Relaxed structures: GeBi2Te4 on HfNI

In the stack, the two sheets are strained by up to about 3% to share a cell.

The stack (Bi6Ge3Hf8I8N8Te12), relaxed in r2SCAN+rVV10:
45
Lattice="7.4302 0 0 -3.7151 6.4347 0 0 0 35.7076" pbc="T T F"
I 1.857 1.072 7.018
I 5.573 1.072 7.018
I 0 4.29 7.018
I 3.715 4.29 7.018
Hf 0 0 9.203
Hf 3.715 0.001 9.203
Hf 1.858 3.217 9.203
Hf 5.572 3.217 9.203
N 0 2.145 9.595
N 3.715 2.145 9.595
N -1.857 5.362 9.595
N 1.858 5.362 9.595
N 0 0 11.326
N 3.716 0.002 11.324
N 1.86 3.216 11.325
N 5.57 3.216 11.324
Hf 0 2.144 11.715
Hf 3.715 2.145 11.718
Hf -1.858 5.362 11.716
Hf 1.858 5.363 11.716
I 1.863 1.075 13.912
I 5.574 1.07 13.914
I -0.005 4.287 13.875
I 3.713 4.292 13.915
Te 0.307 0.167 17.674
Te 4.022 2.315 17.673
Te 0.316 4.463 17.7
Bi 2.785 0.175 19.44
Bi -0.93 2.311 19.441
Bi 2.79 4.459 19.441
Te 5.263 0.171 21.552
Te 1.547 2.314 21.553
Te -2.165 4.46 21.553
Ge 0.302 0.167 23.205
Ge 4.032 2.322 23.205
Ge 0.311 4.454 23.205
Te 2.787 0.17 24.859
Te -0.928 2.315 24.859
Te 2.787 4.46 24.86
Bi 5.262 0.17 26.972
Bi 1.549 2.314 26.972
Bi -2.166 4.461 26.972
Te 0.31 0.17 28.727
Te 4.025 2.315 28.727
Te 0.31 4.46 28.727
